Relaxed structures from a DFT study of interstitial Ni at the As core of the 90° Shockley partial in GaAs (F-43m)

They can include metastable forms and reference structures, such as a clean host or a free molecule. Learned potentials proposed many of the starting structures, and made any amorphous part.

The defect in the dipole's cell (As288Ga288Ni), relaxed in r2SCAN:
577
Lattice="19.6274 -19.6999 0.0151 21.968 19.6999 -0.0305 0 0 16.0337" pbc="T T T"
Ga 17.997 -12.714 0.007
As 10.975 -10.267 0.012
As 17.966 -10.254 0.005
Ga 20.287 -9.436 0.004
As 20.323 -6.978 0.006
As 27.207 -6.98 0.002
Ga 22.639 -6.152 0.004
Ga 29.512 -6.193 0.019
Ga 8.597 -6.116 0.012
As 36.253 -3.817 -0.007
As 8.506 -3.659 0.013
As 22.758 -3.694 0.004
As 29.585 -3.733 0.032
Ga 3.816 -2.863 0.009
Ga 18.189 -2.873 0
Ga 25.074 -2.859 0
As 18.527 -0.428 0.001
Ga 1.119 0.418 0.018
As 35.433 2.8 0.007
As 21.132 2.869 -0.003
As 28.113 2.865 -0.008
Ga 16.637 3.747 -0.001
Ga 23.46 3.709 -0.004
Ga 37.749 3.704 -0.018
As 30.578 6.101 0.016
As 16.708 6.181 0.002
As 23.575 6.164 -0.004
Ga 32.922 6.938 -0.01
Ga 19.001 6.986 -0.005
Ga 25.901 6.984 0.001
As 12.132 9.414 -0.017
As 19.024 9.432 -0.002
As 25.943 9.443 -0.006
Ga 14.43 10.203 0.018
Ga 21.32 10.263 -0.01
Ga 28.268 10.266 0.002
As 21.285 12.717 -0.015
As 28.247 12.729 -0.012
Ga 16.7 13.445 -0.01
Ga 23.586 13.545 -0.017
As 23.48 16 -0.027
Ga 18.871 16.787 -0.017
As 3.457 -0.412 0.073
Ga 7.911 0.4 0.054
Ga 30.511 3.61 0.077
As 14.41 12.642 0.056
Ga 31.903 -3.028 0.216
Ga 13.885 0.616 0.268
As 32.5 -0.658 0.805
Ga 11.641 0.609 1.302
As 12.242 -3.571 1.849
As 34.785 -0.656 1.792
Ga 12.179 -6.053 1.939
As 28.763 -0.458 1.95
As 10.965 2.93 1.893
Ga 8.702 7.013 1.943
As 16.983 -16.819 2.007
Ga 19.288 -15.983 2.012
As 19.169 -13.532 2.008
As 26.044 -13.504 1.986
Ga 14.466 -12.748 2.012
Ga 21.476 -12.712 2.007
As 14.463 -10.266 2.005
As 21.44 -10.258 2.005
As 28.305 -10.255 1.988
Ga 30.615 -9.509 2
Ga 9.815 -9.393 2.021
Ga 16.799 -9.436 2.012
Ga 23.742 -9.429 2.006
As 30.61 -7.082 2.007
As 16.839 -6.968 2.017
As 23.771 -6.977 2.006
As 9.83 -6.9 2.01
Ga 19.176 -6.155 2.012
Ga 26.076 -6.167 2.002
As 5.029 -3.666 2.022
As 19.302 -3.695 2.019
As 26.168 -3.71 2.001
Ga 35.139 -3.075 2.021
Ga 21.638 -2.86 2.007
Ga 28.47 -2.916 2.019
Ga 14.685 -2.812 1.978
As 21.934 -0.409 2.004
Ga 17.495 0.407 2.032
Ga 24.271 0.437 1.974
Ga 39.326 0.435 1.992
As 4.237 2.874 1.996
As 17.71 2.864 2.003
As 24.609 2.881 2.001
Ga 34.142 3.569 2.004
Ga 20.011 3.696 2.005
Ga 26.974 3.692 2.018
Ga 6.491 3.756 1.958
Ga 13.207 3.818 1.967
As 34.093 6.068 1.988
As 13.266 6.238 1.999
As 20.123 6.15 2.001
As 27.07 6.156 2.006
Ga 29.421 6.949 2.032
Ga 15.571 6.979 2.006
Ga 22.429 6.988 2.001
As 15.582 9.414 2.018
As 22.47 9.446 1.997
As 29.458 9.435 2.005
Ga 17.873 10.229 2.005
Ga 24.783 10.277 1.997
As 17.843 12.674 2.005
As 24.763 12.736 1.991
Ga 20.126 13.515 1.994
Ga 27.081 13.574 1.995
As 20.023 15.968 1.985
Ga 22.3 16.814 1.98
As 21.997 19.273 1.993
Ga 32.901 -6.324 2.11
Ga 7.35 -2.79 2.06
As 15.206 -0.402 2.059
Ga 4.655 0.426 2.062
As 31.686 2.777 2.108
As 32.881 -3.898 2.234
As 7.037 -0.336 2.2
Ga 31.011 0.407 2.434
As 11.754 -0.362 3.631
Ga 11.194 -2.751 3.91
As 38.116 -0.434 3.917
Ga 27.647 0.403 3.922
Ga 35.747 0.413 3.883
Ga 9.855 3.802 3.922
As 9.843 6.234 3.94
As 20.441 -16.822 4.016
Ga 22.733 -15.992 4.019
As 15.676 -13.542 4.01
As 22.618 -13.542 4.012
Ga 18 -12.717 4.011
Ga 24.909 -12.719 4.006
As 10.979 -10.261 4.019
As 17.972 -10.259 4.01
As 24.865 -10.273 4.007
Ga 27.16 -9.475 3.997
Ga 13.304 -9.388 4.001
Ga 20.291 -9.44 4.01
As 20.329 -6.983 4.01
As 27.159 -7.041 4.006
As 13.324 -6.9 3.98
Ga 29.469 -6.332 4.01
Ga 22.642 -6.152 4.008
Ga 15.681 -6.111 4.019
Ga 8.676 -6 4.021
As 29.461 -3.916 4
As 36.265 -3.792 4.041
As 22.761 -3.697 4.006
As 15.777 -3.645 4.03
As 8.703 -3.493 4.027
Ga 3.794 -2.874 4.016
Ga 18.158 -2.852 4.021
Ga 25.074 -2.87 4.002
As 3.46 -0.419 4.02
As 25.341 -0.417 3.987
Ga 1.149 0.425 4.003
Ga 14.051 0.394 4.046
Ga 20.847 0.422 4.039
As 28.135 2.834 4.026
As 14.279 2.868 3.955
As 21.139 2.872 4.009
As 35.42 2.852 3.983
As 7.571 2.999 3.988
Ga 16.574 3.678 4
Ga 23.466 3.712 4.005
Ga 37.756 3.701 3.973
As 16.678 6.132 4.008
As 23.585 6.172 4.003
Ga 32.934 6.946 4
Ga 12.134 7.015 4.002
Ga 18.976 6.954 4.004
Ga 25.912 7.003 4.004
As 12.128 9.442 4.008
As 19.013 9.406 4.004
As 25.964 9.469 3.999
Ga 14.442 10.179 4.034
Ga 21.308 10.247 4.002
Ga 28.296 10.31 4
As 21.279 12.702 3.998
As 28.307 12.792 3.992
Ga 16.701 13.46 4.02
Ga 23.578 13.534 3.993
As 23.467 15.987 3.986
Ga 18.873 16.811 3.981
As 18.506 -0.408 4.083
Ga 30.555 3.617 4.11
As 30.588 6.104 4.058
As 14.434 12.606 4.072
Ga 31.676 -3.052 4.219
Ga 8.073 0.611 4.286
As 31.152 -0.644 4.737
Ga 10.31 0.6 5.326
As 28.863 -0.613 5.782
As 34.813 -0.483 5.905
Ga 39.269 0.419 5.934
As 10.937 2.924 5.904
As 16.961 -16.826 6.012
Ga 19.274 -15.995 6.018
As 19.161 -13.54 6.019
As 26.042 -13.501 6.024
Ga 14.508 -12.7 6.013
Ga 21.47 -12.721 6.018
As 21.432 -10.266 6.017
As 28.307 -10.257 6.002
As 14.485 -10.233 6.001
Ga 30.609 -9.483 6.029
Ga 9.816 -9.389 6.022
Ga 16.818 -9.423 6.013
Ga 23.734 -9.441 6.01
As 30.605 -7.053 6.037
As 16.856 -6.964 6.009
As 23.758 -6.99 6.014
As 9.829 -6.899 6.023
Ga 19.19 -6.152 6.013
Ga 26.062 -6.197 6.012
Ga 12.177 -6.052 6.004
As 5.006 -3.696 6.012
As 19.318 -3.697 6.011
As 26.131 -3.75 6.014
As 12.23 -3.566 6.003
Ga 28.431 -3.018 5.986
Ga 35.09 -2.951 6.007
Ga 21.653 -2.863 6.013
Ga 7.313 -2.81 6.012
As 21.982 -0.416 6.024
Ga 24.299 0.443 6.008
As 4.233 2.879 6.012
As 17.685 2.862 6.013
As 24.609 2.888 6.01
Ga 13.227 3.712 5.97
Ga 20 3.686 6.008
Ga 26.965 3.706 6
Ga 34.234 3.692 6.021
Ga 6.497 3.758 6.018
As 20.116 6.144 6.01
As 13.252 6.161 5.991
As 27.068 6.168 6.008
As 34.154 6.154 6
Ga 15.553 6.947 6.014
Ga 8.707 7.004 5.962
Ga 22.424 6.98 6.005
Ga 29.409 6.988 6.029
As 15.579 9.386 6.033
As 22.467 9.436 6.005
As 29.452 9.462 6.01
Ga 17.872 10.208 6.01
Ga 24.779 10.265 6.002
As 17.851 12.653 6.01
As 24.754 12.722 5.996
Ga 20.125 13.524 6
Ga 27.069 13.552 5.991
As 20.022 15.982 5.989
Ga 22.301 16.826 5.989
As 21.991 19.286 5.968
Ga 32.905 -6.304 6.078
As 32.879 -3.87 6.142
Ga 14.641 -2.782 6.057
As 6.758 -0.4 6.094
Ga 4.481 0.418 6.057
Ga 17.314 0.417 6.078
As 31.907 2.827 6.115
As 14.923 -0.332 6.2
Ga 32.581 0.445 6.376
As 10.202 -0.387 7.635
Ga 10.819 -2.774 7.911
As 25.501 -0.415 7.948
Ga 27.892 0.424 7.928
Ga 35.938 0.386 7.878
Ga 9.87 3.772 7.925
As 20.43 -16.824 8.026
Ga 22.722 -15.994 8.026
As 15.679 -13.532 8.021
As 22.622 -13.537 8.023
Ga 18.001 -12.709 8.025
Ga 24.905 -12.676 8.016
As 10.981 -10.247 8.03
As 17.97 -10.249 8.023
As 24.878 -10.233 8.016
Ga 13.315 -9.414 8.01
Ga 20.291 -9.433 8.022
Ga 27.182 -9.434 8.006
As 20.327 -6.974 8.023
As 27.202 -6.986 8.018
As 13.357 -6.942 7.988
Ga 29.506 -6.2 8.036
Ga 8.599 -6.114 8.03
Ga 15.706 -6.139 8.016
Ga 22.645 -6.15 8.021
As 36.241 -3.803 7.992
As 8.508 -3.658 8.032
As 15.834 -3.684 8.012
As 22.768 -3.69 8.021
As 29.561 -3.742 8.029
Ga 3.818 -2.862 8.029
Ga 18.194 -2.869 8.02
Ga 25.088 -2.859 8.016
As 18.532 -0.425 8.02
As 38.235 -0.439 7.964
Ga 1.117 0.418 8.039
Ga 20.852 0.42 8.007
As 35.444 2.824 8.005
As 7.627 2.88 7.998
As 21.132 2.87 8.013
As 28.175 2.867 7.977
As 14.353 2.999 8.008
Ga 16.634 3.748 8.018
Ga 23.459 3.711 8.009
Ga 37.756 3.71 7.998
As 30.592 6.127 8.019
As 9.837 6.207 7.962
As 16.707 6.182 8.023
As 23.574 6.166 8.012
Ga 12.134 6.981 7.993
Ga 18.999 6.986 8.015
Ga 25.901 6.986 8.01
Ga 32.935 6.965 8.002
As 12.13 9.413 8.005
As 19.025 9.431 8.019
As 25.943 9.445 8.009
Ga 14.432 10.189 8.033
Ga 21.32 10.264 8.009
Ga 28.268 10.272 8.015
As 21.287 12.718 8.005
As 28.248 12.733 8.004
Ga 16.694 13.454 8
Ga 23.587 13.546 8.002
As 23.483 16.001 7.994
Ga 18.86 16.796 7.991
As 3.457 -0.412 8.094
Ga 7.913 0.4 8.074
Ga 30.574 3.648 8.054
As 14.414 12.624 8.065
Ga 31.877 -3.041 8.195
Ga 13.884 0.617 8.288
As 32.453 -0.645 8.61
Ga 11.641 0.609 9.322
As 34.712 -0.63 9.738
As 12.243 -3.569 9.867
As 10.965 2.931 9.912
As 16.977 -16.819 10.024
Ga 19.284 -15.984 10.031
As 19.168 -13.532 10.027
As 26.044 -13.502 10.005
Ga 14.469 -12.743 10.025
Ga 21.475 -12.712 10.025
As 14.467 -10.262 10.022
As 21.441 -10.257 10.024
As 28.303 -10.253 10.007
Ga 30.61 -9.501 10.02
Ga 9.817 -9.389 10.04
Ga 16.802 -9.433 10.029
Ga 23.743 -9.427 10.024
As 30.602 -7.072 10.031
As 16.843 -6.965 10.035
As 23.775 -6.974 10.024
As 9.831 -6.898 10.03
Ga 19.181 -6.152 10.03
Ga 26.08 -6.161 10.02
Ga 12.181 -6.051 9.958
As 5.03 -3.666 10.041
As 19.312 -3.692 10.036
As 26.18 -3.702 10.02
Ga 35.113 -3.047 10.006
Ga 21.65 -2.857 10.025
Ga 28.486 -2.905 10.032
Ga 14.685 -2.811 9.996
As 21.972 -0.409 10.008
As 28.807 -0.447 9.997
Ga 17.496 0.408 10.049
Ga 24.328 0.43 9.962
Ga 39.285 0.429 9.982
As 4.237 2.874 10.015
As 17.711 2.865 10.021
As 24.621 2.878 10
Ga 34.141 3.582 9.995
Ga 20.012 3.696 10.021
Ga 26.986 3.685 10
Ga 6.491 3.757 9.976
Ga 13.207 3.819 9.986
As 34.098 6.079 9.999
As 13.266 6.238 10.018
As 20.124 6.15 10.019
As 27.076 6.152 10.006
Ga 8.701 7.015 9.962
Ga 15.571 6.981 10.027
Ga 22.43 6.988 10.017
Ga 29.42 6.965 10.029
As 15.58 9.417 10.04
As 22.471 9.446 10.015
As 29.457 9.446 10.017
Ga 17.87 10.234 10.021
Ga 24.784 10.276 10.013
As 17.837 12.681 10.017
As 24.764 12.736 10.009
Ga 20.12 13.52 10.008
Ga 27.081 13.574 10.013
As 20.014 15.974 9.994
Ga 22.292 16.817 9.994
As 21.969 19.273 9.999
Ga 32.901 -6.333 10.107
Ga 7.351 -2.789 10.078
As 15.207 -0.401 10.077
Ga 4.655 0.426 10.081
As 31.693 2.816 10.09
As 32.875 -3.913 10.202
As 7.037 -0.336 10.218
Ga 31.089 0.433 10.279
As 11.754 -0.362 11.649
Ga 11.194 -2.751 11.928
As 38.092 -0.435 11.923
Ga 35.706 0.404 11.865
Ga 9.855 3.804 11.94
As 20.439 -16.822 12.032
Ga 22.732 -15.991 12.036
As 15.667 -13.551 12.027
As 22.619 -13.54 12.03
Ga 17.994 -12.722 12.03
Ga 24.91 -12.715 12.024
As 10.98 -10.27 12.039
As 17.969 -10.263 12.028
As 24.868 -10.267 12.025
Ga 27.163 -9.464 12.017
Ga 13.302 -9.393 12.019
Ga 20.29 -9.441 12.028
As 20.332 -6.983 12.028
As 27.164 -7.027 12.027
As 13.324 -6.904 11.998
Ga 29.467 -6.293 12.033
Ga 15.681 -6.113 12.036
Ga 22.647 -6.149 12.027
Ga 8.676 -6.001 12.04
As 29.471 -3.869 12.032
As 36.247 -3.778 12.033
As 22.774 -3.694 12.026
As 15.779 -3.647 12.046
As 8.703 -3.494 12.045
Ga 3.79 -2.874 12.032
Ga 18.161 -2.852 12.035
Ga 25.092 -2.863 12.027
As 3.45 -0.42 12.032
As 25.362 -0.411 11.999
Ga 1.135 0.424 12.009
Ga 20.862 0.419 12.04
Ga 27.678 0.418 11.98
As 35.395 2.838 11.985
As 14.28 2.868 11.973
As 21.146 2.87 12.02
As 28.116 2.856 12.027
As 7.572 3 12.005
Ga 16.575 3.679 12.018
Ga 23.475 3.706 12.011
Ga 37.743 3.691 11.991
As 16.678 6.134 12.027
As 9.844 6.236 11.958
As 23.589 6.167 12.014
Ga 32.93 6.934 12.015
Ga 12.134 7.019 12.019
Ga 18.977 6.957 12.021
Ga 25.917 6.996 12.011
As 12.128 9.447 12.025
As 19.012 9.408 12.02
As 25.966 9.464 12.012
Ga 21.307 10.249 12.018
Ga 28.297 10.307 12.018
As 21.275 12.704 12.012
As 28.308 12.789 12.011
Ga 16.692 13.472 12.026
Ga 23.575 13.534 12.009
As 23.462 15.988 12
Ga 18.86 16.812 11.989
As 18.516 -0.409 12.092
Ga 14.052 0.394 12.063
Ga 30.516 3.648 12.075
As 30.574 6.125 12.058
Ga 14.438 10.194 12.053
As 14.423 12.623 12.089
Ga 31.706 -3.042 12.176
Ga 8.074 0.612 12.304
As 31.729 -0.612 12.382
Ga 10.311 0.601 13.343
Ni 30.659 0.739 13.822
As 28.801 -0.522 13.931
Ga 39.261 0.416 13.944
As 10.938 2.925 13.921
As 16.953 -16.83 14.028
Ga 19.269 -15.997 14.034
As 19.159 -13.541 14.036
As 26.044 -13.498 14.041
Ga 14.482 -12.735 14.031
Ga 21.47 -12.719 14.035
As 14.471 -10.259 14.019
As 21.435 -10.262 14.034
As 28.311 -10.251 14.018
Ga 30.612 -9.471 14.044
Ga 9.815 -9.396 14.04
Ga 16.806 -9.438 14.03
Ga 23.738 -9.432 14.027
As 16.85 -6.975 14.025
As 23.768 -6.979 14.033
As 9.829 -6.905 14.041
Ga 19.185 -6.158 14.029
Ga 26.074 -6.17 14.033
Ga 12.176 -6.055 14.021
As 5.004 -3.697 14.027
As 19.315 -3.702 14.026
As 26.17 -3.717 14.041
As 12.23 -3.568 14.02
Ga 28.481 -2.951 14.037
Ga 35.111 -2.979 14.038
Ga 21.651 -2.866 14.027
Ga 7.311 -2.81 14.027
As 34.979 -0.501 13.992
As 21.974 -0.418 14.034
Ga 24.289 0.441 14.014
As 4.234 2.88 14.028
As 17.69 2.861 14.028
As 24.605 2.886 14.025
Ga 34.201 3.605 14.037
Ga 13.228 3.713 13.986
Ga 20.006 3.684 14.021
Ga 26.955 3.713 14.021
Ga 6.498 3.76 14.034
As 20.119 6.143 14.024
As 34.12 6.091 14.02
As 13.254 6.162 14.006
As 27.063 6.171 14.026
Ga 8.709 7.009 13.979
Ga 15.552 6.954 14.031
Ga 22.429 6.976 14.019
As 22.468 9.434 14.019
As 29.452 9.454 14.03
Ga 17.87 10.214 14.024
Ga 24.781 10.261 14.017
As 17.845 12.659 14.019
As 24.753 12.719 14.011
Ga 20.121 13.525 14.014
Ga 27.068 13.55 14.008
As 20.014 15.983 14
Ga 22.295 16.826 14.002
As 21.986 19.286 13.979
As 30.609 -7.038 14.051
Ga 32.904 -6.27 14.102
Ga 14.641 -2.784 14.072
As 6.755 -0.4 14.108
Ga 4.477 0.417 14.068
Ga 17.319 0.416 14.089
As 31.781 2.804 14.108
Ga 29.406 6.979 14.051
As 15.575 9.396 14.05
As 32.871 -3.831 14.157
As 14.927 -0.334 14.214
Ga 32.779 0.276 14.557
As 10.201 -0.388 15.65
Ga 10.817 -2.775 15.927
Ga 9.871 3.773 15.941
As 20.431 -16.825 16.04
Ga 22.723 -15.994 16.041
As 15.671 -13.54 16.039
As 22.624 -13.536 16.039
Ga 24.906 -12.674 16.032
As 24.88 -10.23 16.033
Ga 13.308 -9.426 16.026
Ga 27.184 -9.429 16.022
As 13.353 -6.951 16.003
Ga 15.702 -6.145 16.032
As 15.83 -3.689 16.028
As 25.407 -0.411 16.004
As 38.299 -0.444 16.011
Ga 20.845 0.421 16.02
Ga 27.759 0.429 15.959
Ga 36.021 0.382 15.984
As 7.628 2.881 16.014
As 14.355 2.999 16.023
As 9.839 6.207 15.977
Ga 12.136 6.982 16.007
